Relaxed structures from a DFT study of interstitial H at the Lomer edge dislocation in Si (Fd-3m)

They can include metastable forms and reference structures, such as a clean host or a free molecule. Learned potentials proposed many of the starting structures, and made any amorphous part.

The defect in the dipole's cell (HSi560, charge +1), relaxed in r2SCAN:
561
Lattice="19.118 -19.3038 -1.9265 19.1181 19.3038 1.9234 0 0 15.3992" pbc="T T T"
Si 19.199 -17.249 -0.001
Si 21.216 -15.867 -0.002
Si 17.391 -15.841 -0.002
Si 15.894 -11.679 -0.001
Si 19.627 -11.74 -0.002
Si 23.468 -11.735 -0.003
Si 12.124 -11.557 -0.002
Si 25.449 -10.372 -0.002
Si 10.194 -10.29 -0.001
Si 14.049 -10.294 -0.002
Si 17.784 -10.318 -0.001
Si 21.551 -10.347 -0.002
Si 8.274 -6.471 -0.001
Si 12.114 -6.472 -0.001
Si 15.825 -6.311 -0.001
Si 19.529 -6.194 -0.002
Si 23.397 -6.171 -0.003
Si 27.359 -6.046 -0.003
Si 31.29 -6.049 -0.003
Si 10.194 -5.237 -0.001
Si 6.491 -5.022 -0.001
Si 13.898 -5.023 -0.001
Si 17.577 -4.816 -0.002
Si 21.397 -4.808 -0.002
Si 25.297 -4.752 -0.003
Si 33.344 -4.742 -0.002
Si 29.328 -4.594 -0.003
Si 9.001 -1.245 -0.001
Si 11.381 -1.246 -0.001
Si 5.411 -0.765 0
Si 14.964 -0.767 -0.002
Si 1.542 -0.709 0
Si 18.817 -0.715 -0.001
Si 22.628 -0.715 -0.002
Si 27.046 -0.728 -0.003
Si 35.91 -0.668 -0.003
Si 31.974 -0.551 -0.003
Si 18.851 -18.592 1.924
Si 17.58 -14.485 1.923
Si 21.394 -14.497 1.923
Si 19.532 -13.107 1.923
Si 23.395 -13.136 1.922
Si 15.829 -12.989 1.925
Si 10.194 -9.011 1.924
Si 14.048 -9.01 1.923
Si 17.783 -8.983 1.923
Si 21.55 -8.956 1.922
Si 25.45 -8.937 1.923
Si 29.315 -8.932 1.923
Si 8.263 -7.745 1.924
Si 12.126 -7.746 1.924
Si 15.893 -7.623 1.923
Si 19.627 -7.562 1.923
Si 23.47 -7.572 1.923
Si 27.378 -7.49 1.924
Si 10.194 -3.992 1.924
Si 6.583 -3.721 1.924
Si 13.804 -3.723 1.924
Si 17.386 -3.46 1.923
Si 21.215 -3.439 1.924
Si 25.172 -3.352 1.917
Si 33.476 -3.347 1.923
Si 29.366 -3.157 1.94
Si 8.505 -2.478 1.924
Si 11.882 -2.477 1.924
Si 4.987 -2.098 1.925
Si 15.398 -2.097 1.924
Si 19.195 -2.052 1.925
Si 23.06 -2.022 1.937
Si 35.576 -2.02 1.923
Si 31.586 -1.898 1.928
Si 7.937 1.894 1.924
Si 12.442 1.895 1.925
Si 3.938 2.021 1.925
Si 16.438 2.023 1.926
Si 20.288 2.062 1.934
Si 34.522 2.101 1.922
Si 27.614 2.458 1.932
Si 31.009 2.49 1.934
Si 10.19 3.11 1.924
Si 6.043 3.342 1.924
Si 14.335 3.344 1.925
Si 18.273 3.445 1.927
Si 22.056 3.519 1.943
Si 25.706 3.732 1.919
Si 32.932 3.732 1.925
Si 29.302 3.986 1.921
Si 8.257 7.481 1.924
Si 12.13 7.481 1.924
Si 16.035 7.571 1.925
Si 19.872 7.576 1.927
Si 23.611 7.631 1.925
Si 27.379 7.751 1.923
Si 10.194 8.923 1.924
Si 14.056 8.932 1.924
Si 17.948 8.964 1.925
Si 21.721 8.991 1.924
Si 25.456 9.014 1.923
Si 23.682 12.996 1.923
Si 16.116 13.135 1.924
Si 19.978 13.11 1.924
Si 18.115 14.498 1.924
Si 21.929 14.489 1.923
Si 27.127 -1.974 1.988
Si 24.039 2.182 2.004
Si 19.2 -17.249 3.848
Si 21.216 -15.867 3.848
Si 17.392 -15.841 3.848
Si 15.895 -11.678 3.849
Si 19.628 -11.74 3.848
Si 23.468 -11.734 3.847
Si 12.124 -11.558 3.847
Si 25.448 -10.372 3.848
Si 10.195 -10.291 3.849
Si 14.049 -10.295 3.848
Si 17.784 -10.318 3.849
Si 21.551 -10.346 3.847
Si 8.274 -6.471 3.849
Si 12.114 -6.472 3.849
Si 15.824 -6.311 3.848
Si 19.528 -6.195 3.847
Si 23.396 -6.169 3.847
Si 27.354 -6.042 3.849
Si 10.194 -5.237 3.849
Si 6.491 -5.021 3.849
Si 13.897 -5.023 3.849
Si 17.576 -4.816 3.848
Si 21.394 -4.808 3.85
Si 33.342 -4.742 3.85
Si 9.002 -1.244 3.849
Si 11.383 -1.245 3.849
Si 5.411 -0.765 3.85
Si 14.972 -0.765 3.849
Si 1.542 -0.709 3.85
Si 18.841 -0.71 3.85
Si 35.907 -0.667 3.847
Si 7.545 0.545 3.849
Si 12.838 0.545 3.849
Si 3.604 0.668 3.85
Si 16.778 0.669 3.849
Si 34.102 0.768 3.848
Si 10.191 4.571 3.849
Si 6.168 4.74 3.849
Si 29.309 5.236 3.846
Si 8.23 6.034 3.849
Si 12.152 6.034 3.85
Si 23.68 6.316 3.849
Si 27.393 6.477 3.849
Si 31.231 6.47 3.845
Si 21.724 10.324 3.849
Si 25.457 10.297 3.849
Si 14.062 10.365 3.85
Si 19.879 11.744 3.849
Si 23.614 11.684 3.848
Si 22.12 15.845 3.848
Si 18.297 15.868 3.849
Si 20.311 17.252 3.848
Si 31.29 -6.051 3.854
Si 25.29 -4.743 3.851
Si 29.33 -4.598 3.866
Si 22.71 -0.666 3.855
Si 26.679 -0.545 3.853
Si 31.97 -0.545 3.851
Si 20.647 0.713 3.852
Si 24.523 0.756 3.856
Si 28.134 1.242 3.857
Si 30.514 1.245 3.85
Si 14.214 4.74 3.85
Si 18.103 4.813 3.853
Si 21.905 4.851 3.873
Si 25.611 5.028 3.85
Si 33.02 5.029 3.851
Si 16.103 6.17 3.85
Si 19.956 6.217 3.857
Si 17.955 10.352 3.851
Si 16.037 11.736 3.85
Si 12.136 11.812 3.851
Si 18.851 -18.592 5.773
Si 17.58 -14.485 5.773
Si 21.395 -14.497 5.773
Si 19.532 -13.107 5.773
Si 23.395 -13.137 5.772
Si 15.828 -12.991 5.773
Si 10.194 -9.011 5.774
Si 14.048 -9.011 5.773
Si 17.783 -8.983 5.773
Si 21.55 -8.955 5.772
Si 25.448 -8.937 5.773
Si 29.313 -8.93 5.773
Si 8.264 -7.745 5.774
Si 12.126 -7.746 5.774
Si 15.892 -7.624 5.773
Si 19.627 -7.561 5.773
Si 23.47 -7.571 5.773
Si 27.376 -7.488 5.774
Si 10.193 -3.992 5.774
Si 6.583 -3.721 5.774
Si 13.804 -3.723 5.774
Si 17.385 -3.46 5.773
Si 21.212 -3.437 5.773
Si 25.162 -3.343 5.773
Si 33.468 -3.343 5.773
Si 29.321 -3.114 5.774
Si 8.505 -2.477 5.774
Si 11.882 -2.478 5.774
Si 4.987 -2.098 5.775
Si 15.399 -2.098 5.773
Si 19.194 -2.054 5.774
Si 23.053 -2.024 5.776
Si 35.572 -2.019 5.772
Si 27.059 -1.902 5.777
Si 31.573 -1.896 5.774
Si 7.938 1.894 5.774
Si 12.446 1.894 5.774
Si 3.938 2.021 5.774
Si 16.446 2.022 5.774
Si 20.302 2.058 5.776
Si 24.105 2.103 5.776
Si 34.524 2.101 5.772
Si 27.624 2.479 5.776
Si 31.005 2.48 5.775
Si 10.191 3.109 5.774
Si 6.043 3.342 5.774
Si 14.339 3.342 5.774
Si 18.285 3.439 5.774
Si 22.112 3.464 5.775
Si 25.703 3.723 5.773
Si 32.928 3.724 5.773
Si 29.314 3.992 5.772
Si 8.257 7.481 5.774
Si 12.13 7.481 5.775
Si 16.035 7.571 5.776
Si 19.871 7.576 5.781
Si 23.614 7.628 5.774
Si 27.38 7.75 5.774
Si 10.193 8.923 5.775
Si 14.056 8.933 5.775
Si 17.948 8.964 5.777
Si 21.723 8.988 5.773
Si 25.457 9.014 5.774
Si 23.682 12.996 5.773
Si 16.115 13.137 5.775
Si 19.978 13.111 5.774
Si 18.115 14.499 5.774
Si 21.929 14.489 5.773
Si 19.2 -17.249 7.698
Si 21.216 -15.867 7.697
Si 17.392 -15.841 7.697
Si 15.895 -11.678 7.697
Si 19.628 -11.74 7.698
Si 23.468 -11.734 7.697
Si 12.124 -11.558 7.7
Si 25.448 -10.372 7.697
Si 10.194 -10.291 7.699
Si 14.049 -10.294 7.699
Si 17.784 -10.318 7.698
Si 21.551 -10.346 7.697
Si 8.273 -6.471 7.699
Si 12.114 -6.472 7.699
Si 15.824 -6.311 7.698
Si 19.528 -6.195 7.698
Si 23.395 -6.168 7.697
Si 27.352 -6.038 7.697
Si 31.279 -6.039 7.697
Si 10.194 -5.237 7.699
Si 6.491 -5.021 7.699
Si 13.897 -5.023 7.698
Si 17.576 -4.817 7.698
Si 21.393 -4.808 7.698
Si 25.289 -4.743 7.697
Si 33.339 -4.74 7.697
Si 29.315 -4.577 7.697
Si 9.002 -1.244 7.699
Si 11.384 -1.245 7.699
Si 5.411 -0.765 7.699
Si 14.973 -0.765 7.698
Si 1.541 -0.709 7.699
Si 18.844 -0.71 7.698
Si 22.719 -0.666 7.698
Si 35.906 -0.666 7.697
Si 26.666 -0.544 7.697
Si 31.966 -0.544 7.697
Si 7.545 0.545 7.699
Si 12.839 0.545 7.699
Si 3.604 0.668 7.699
Si 16.78 0.668 7.698
Si 20.653 0.711 7.698
Si 24.529 0.764 7.698
Si 34.1 0.768 7.696
Si 28.126 1.242 7.697
Si 30.508 1.244 7.698
Si 10.192 4.57 7.699
Si 6.168 4.739 7.699
Si 14.216 4.739 7.699
Si 18.108 4.81 7.698
Si 21.927 4.821 7.698
Si 25.607 5.026 7.697
Si 33.018 5.026 7.697
Si 29.313 5.239 7.697
Si 8.23 6.033 7.699
Si 12.154 6.033 7.699
Si 16.107 6.167 7.699
Si 19.972 6.199 7.698
Si 23.68 6.313 7.698
Si 27.392 6.473 7.697
Si 31.234 6.473 7.697
Si 21.725 10.324 7.698
Si 25.458 10.298 7.698
Si 14.061 10.365 7.701
Si 17.953 10.355 7.699
Si 16.035 11.738 7.7
Si 19.879 11.744 7.698
Si 23.614 11.685 7.698
Si 12.135 11.811 7.704
Si 22.119 15.845 7.698
Si 18.294 15.869 7.699
Si 20.31 17.252 7.698
Si 18.851 -18.592 9.623
Si 17.58 -14.485 9.622
Si 21.394 -14.497 9.622
Si 19.532 -13.107 9.622
Si 23.395 -13.137 9.622
Si 15.829 -12.989 9.622
Si 10.194 -9.011 9.623
Si 14.048 -9.01 9.624
Si 17.782 -8.983 9.623
Si 21.55 -8.955 9.622
Si 25.449 -8.937 9.621
Si 29.313 -8.931 9.621
Si 8.262 -7.745 9.624
Si 12.125 -7.746 9.623
Si 15.893 -7.623 9.623
Si 19.627 -7.562 9.623
Si 23.47 -7.571 9.622
Si 27.376 -7.488 9.62
Si 10.193 -3.992 9.624
Si 6.583 -3.721 9.624
Si 13.803 -3.723 9.623
Si 17.385 -3.46 9.622
Si 21.212 -3.437 9.622
Si 25.162 -3.343 9.62
Si 33.468 -3.343 9.621
Si 29.321 -3.114 9.62
Si 8.505 -2.477 9.623
Si 11.882 -2.478 9.624
Si 4.987 -2.098 9.624
Si 15.399 -2.098 9.623
Si 19.194 -2.054 9.622
Si 23.054 -2.024 9.619
Si 35.572 -2.019 9.621
Si 27.059 -1.902 9.618
Si 31.573 -1.896 9.62
Si 7.938 1.894 9.624
Si 12.446 1.894 9.623
Si 3.938 2.021 9.624
Si 16.446 2.022 9.622
Si 20.302 2.058 9.62
Si 24.105 2.103 9.62
Si 34.524 2.101 9.62
Si 27.624 2.479 9.617
Si 31.005 2.48 9.62
Si 10.191 3.109 9.623
Si 6.043 3.342 9.623
Si 14.34 3.342 9.623
Si 18.285 3.439 9.622
Si 22.112 3.464 9.622
Si 25.703 3.723 9.622
Si 32.928 3.724 9.621
Si 29.314 3.992 9.622
Si 8.256 7.481 9.623
Si 12.13 7.481 9.623
Si 16.036 7.57 9.622
Si 19.872 7.576 9.615
Si 23.614 7.628 9.621
Si 27.38 7.75 9.621
Si 10.193 8.923 9.623
Si 14.057 8.93 9.623
Si 17.948 8.964 9.62
Si 21.723 8.988 9.622
Si 25.457 9.014 9.621
Si 23.681 12.996 9.622
Si 16.112 13.139 9.624
Si 19.977 13.111 9.623
Si 18.113 14.499 9.623
Si 21.929 14.49 9.623
Si 19.199 -17.249 11.547
Si 21.215 -15.867 11.547
Si 17.391 -15.841 11.547
Si 15.894 -11.679 11.548
Si 19.627 -11.74 11.547
Si 23.468 -11.735 11.547
Si 12.124 -11.557 11.549
Si 25.448 -10.372 11.546
Si 10.194 -10.29 11.549
Si 14.049 -10.294 11.549
Si 17.784 -10.318 11.548
Si 21.551 -10.347 11.547
Si 8.273 -6.471 11.549
Si 12.114 -6.472 11.548
Si 15.824 -6.311 11.548
Si 19.528 -6.195 11.548
Si 23.396 -6.169 11.547
Si 31.29 -6.051 11.54
Si 27.355 -6.042 11.545
Si 10.194 -5.237 11.549
Si 6.491 -5.022 11.549
Si 13.897 -5.023 11.548
Si 17.576 -4.816 11.547
Si 21.394 -4.808 11.545
Si 25.29 -4.743 11.543
Si 33.343 -4.743 11.544
Si 29.331 -4.599 11.528
Si 9.002 -1.244 11.548
Si 11.383 -1.245 11.549
Si 5.411 -0.765 11.549
Si 14.972 -0.765 11.547
Si 1.542 -0.709 11.549
Si 18.841 -0.71 11.546
Si 22.711 -0.666 11.54
Si 35.908 -0.667 11.546
Si 26.679 -0.545 11.542
Si 31.97 -0.545 11.543
Si 7.545 0.545 11.549
Si 12.838 0.545 11.548
Si 3.604 0.668 11.549
Si 16.778 0.669 11.547
Si 20.647 0.713 11.543
Si 24.523 0.757 11.54
Si 34.102 0.768 11.545
Si 28.134 1.242 11.536
Si 30.514 1.244 11.545
Si 10.191 4.57 11.548
Si 6.168 4.739 11.548
Si 14.214 4.74 11.547
Si 18.104 4.812 11.544
Si 21.905 4.851 11.524
Si 25.611 5.027 11.545
Si 33.02 5.029 11.543
Si 29.309 5.236 11.548
Si 8.23 6.033 11.548
Si 12.152 6.034 11.548
Si 16.103 6.169 11.547
Si 19.956 6.217 11.539
Si 23.681 6.316 11.547
Si 27.393 6.477 11.546
Si 31.231 6.47 11.549
Si 21.724 10.324 11.546
Si 25.457 10.297 11.547
Si 14.062 10.364 11.546
Si 17.955 10.352 11.546
Si 16.037 11.735 11.547
Si 19.879 11.744 11.547
Si 23.613 11.684 11.547
Si 12.136 11.811 11.543
Si 22.119 15.845 11.548
Si 18.294 15.869 11.548
Si 20.31 17.252 11.548
Si 27.127 -1.974 13.407
Si 24.038 2.182 13.392
Si 18.852 -18.592 13.473
Si 17.579 -14.486 13.472
Si 21.394 -14.497 13.472
Si 19.531 -13.107 13.472
Si 23.395 -13.137 13.472
Si 15.828 -12.99 13.473
Si 10.194 -9.01 13.473
Si 14.049 -9.01 13.473
Si 17.782 -8.983 13.473
Si 21.55 -8.956 13.472
Si 25.45 -8.938 13.472
Si 29.315 -8.932 13.471
Si 8.263 -7.745 13.474
Si 12.126 -7.746 13.473
Si 15.893 -7.623 13.473
Si 19.627 -7.562 13.472
Si 23.47 -7.572 13.471
Si 27.378 -7.49 13.47
Si 10.194 -3.992 13.473
Si 6.583 -3.722 13.474
Si 13.804 -3.723 13.473
Si 17.386 -3.46 13.472
Si 21.216 -3.44 13.472
Si 25.173 -3.352 13.477
Si 33.476 -3.348 13.471
Si 29.367 -3.157 13.453
Si 8.505 -2.478 13.473
Si 11.882 -2.477 13.474
Si 4.987 -2.098 13.474
Si 15.398 -2.097 13.472
Si 19.195 -2.052 13.472
Si 23.06 -2.022 13.458
Si 35.576 -2.02 13.471
Si 31.586 -1.898 13.466
Si 7.937 1.894 13.473
Si 12.442 1.895 13.473
Si 3.937 2.021 13.474
Si 16.438 2.023 13.471
Si 20.288 2.061 13.462
Si 34.522 2.101 13.47
Si 27.614 2.458 13.461
Si 31.009 2.491 13.461
Si 10.189 3.11 13.473
Si 6.042 3.342 13.473
Si 14.335 3.344 13.473
Si 18.274 3.444 13.47
Si 22.056 3.52 13.453
Si 25.706 3.731 13.477
Si 32.932 3.732 13.469
Si 29.302 3.986 13.473
Si 8.257 7.481 13.473
Si 12.13 7.481 13.473
Si 16.035 7.57 13.472
Si 19.872 7.576 13.469
Si 23.611 7.631 13.47
Si 27.379 7.751 13.472
Si 10.193 8.923 13.472
Si 14.056 8.932 13.472
Si 17.948 8.964 13.472
Si 21.721 8.991 13.471
Si 25.456 9.014 13.472
Si 23.681 12.996 13.472
Si 16.116 13.136 13.472
Si 19.978 13.11 13.472
Si 18.115 14.498 13.472
Si 21.929 14.489 13.473
H 25.537 0.026 15.397
Si 7.545 0.545 15.398
Si 12.834 0.546 15.398
Si 3.604 0.668 15.399
Si 16.764 0.672 15.398
Si 20.607 0.728 15.398
Si 34.104 0.766 15.396
Si 24.13 0.993 15.397
Si 28.183 1.266 15.396
Si 30.553 1.266 15.397
Si 10.191 4.571 15.398
Si 6.168 4.74 15.398
Si 14.213 4.74 15.398
Si 18.104 4.812 15.398
Si 21.908 4.848 15.398
Si 25.603 5.035 15.397
Si 33.018 5.028 15.397
Si 29.308 5.234 15.397
Si 8.23 6.034 15.398
Si 12.152 6.034 15.398
Si 16.103 6.17 15.398
Si 19.957 6.216 15.398
Si 23.675 6.323 15.397
Si 27.392 6.477 15.397
Si 31.23 6.471 15.396
Si 21.723 10.324 15.397
Si 25.456 10.297 15.397
Si 14.062 10.365 15.398
Si 17.955 10.351 15.398
Si 16.037 11.735 15.398
Si 19.878 11.744 15.398
Si 23.613 11.684 15.397
Si 12.136 11.812 15.396
Si 22.12 15.844 15.398
Si 18.297 15.867 15.398
Si 20.311 17.252 15.397
